CsRbSiH6 (F-43m)

CsRbSiH6 was derived from Cs2SiH6 (Fm-3m; itself a constructed crystal) by replacing 50% of the Cs by Rb in an ordered pattern.

How was it computed?
r2SCAN: meta-GGA DFT (our DFT code), gave the structure
HSE06: hybrid DFT (VASP), at the r2SCAN geometry
PBEsol: plane-wave DFT (our DFT code), relaxed for itself

Computing times, on virtual CPUs of a shared AMD EPYC server
Method | k-points | One run
r2SCAN (our DFT code) | 5×5×5 | 17 s on 1 CPU
PBEsol (our DFT code) | 5×5×5 | 11 s on 1 CPU
rSCAN (Quantum ESPRESSO) | 5×5×5 | not given
OFR2 (VASP) | 5×5×5 | not given
HSE06 (VASP) | 3×3×3 | not given
HISS+SOC (our DFT code) | 3×3×3 | 83 s on 1 CPU
RPA@r2SCAN (VASP) | n/a | not given
HSE06+BSE (VASP) | 9×9×9 | not given
One run is the wall time to compute the 9-atom cell from scratch, at fixed geometry with those k-points, plus any analysis of its bands, orbitals and charges, which differs between methods. The time of a method with +BSE in its name includes its semilocal bands and screening, but not the run whose gap it borrows. The RPA's time for a cell covers about twenty starts of its program, on the primitive cell and several k-meshes, which count as one run.

What does the calculation predict?
Property | r2SCAN | HSE06 | PBEsol
Band gap (eV) | 2.70 | 3.29 | 2.10
Formation energy (eV/atom) | −0.267 | n/a | −0.239
Volume per atom (Å³) | 16.13 | n/a | 15.29
Mean static permittivity | 5.9 | n/a | 6.4
Bulk modulus (GPa) | n/a | n/a | 19
Harmonic-mean electron mass (m_e) | 0.446 | n/a | 0.433

In r2SCAN the gap is indirect; the valence edge is mainly H s; the conduction edge is mainly Cs s, Si s and Rb s. Excitons were added by the Bethe-Salpeter equation (HSE06+BSE, in VASP), on r2SCAN bands moved rigidly to the gap of HSE06. In tests, such excitons' binding energies lay 10 to 90% above those of published calculations. The ions are held still. In a polar crystal their screening weakens the real binding, at times severalfold if it is well under 1 eV. The equation's k-mesh and limited bands can put its refractive index 5% off, or 10% near the absorption edge. HSE06's gap is often 1 to 3 eV too narrow in a wide-gap crystal, and about 1 eV in a thin film, which puts the excitons too low by as much, and an index up to 15% too high. In HSE06+BSE, the lowest direct exciton's binding energy is 0.76 eV and the mean refractive index at 589 nm is 1.87. The binding energy counts from the smallest direct gap, and that exciton is dark or weak. The cohesive energies that follow leave out zero-point motion and spin-orbit coupling. Auxiliary-field quantum Monte Carlo (AFQMC, in our DFT code with VASP) gives a cohesive energy of 2.53 ± 0.05 eV/atom at the r2SCAN geometry, while PBEsol gives 2.50, r2SCAN gives 2.49, Hartree-Fock gives 1.76 and the RPA on Hartree-Fock's orbitals gives 2.36.

What is known of its stability?
At 0 K, r2SCAN finds no imaginary vibration at the zone centre, though the machine-learned potential MACE-MPA-0 finds a vibration that is very soft or unstable. Its r2SCAN energy of mixing from Cs2SiH6 and Rb2SiH6 in the Fm-3m structure is +5 meV/atom. The RPA's numerical error is about 5 meV per atom in a crystal with a clear gap and 15 in one without, or at times three times that, so it doesn't resolve smaller differences. In RPA@r2SCAN (VASP), at the r2SCAN geometry, this crystal's formation energy from the elements is −0.253 eV/atom, and its energy of mixing from Cs2SiH6 and Rb2SiH6 in the Fm-3m structure is 6.3 meV/atom.

Where are the atoms?
The crystal is cubic (F-43m). Its primitive cell in POSCAR format:
CsRbSiH6
1.0
0 4.1715 4.1715
4.1715 0 4.1715
4.1715 4.1715 0
H Si Rb Cs
6 1 1 1
Direct
0.8074 0.1926 0.1926
0.1926 0.8074 0.8074
0.1926 0.8074 0.1926
0.8074 0.1926 0.8074
0.1926 0.1926 0.8074
0.8074 0.8074 0.1926
0 0 0
0.25 0.25 0.25
0.75 0.75 0.75

Si has 6 H at 1.61 Å.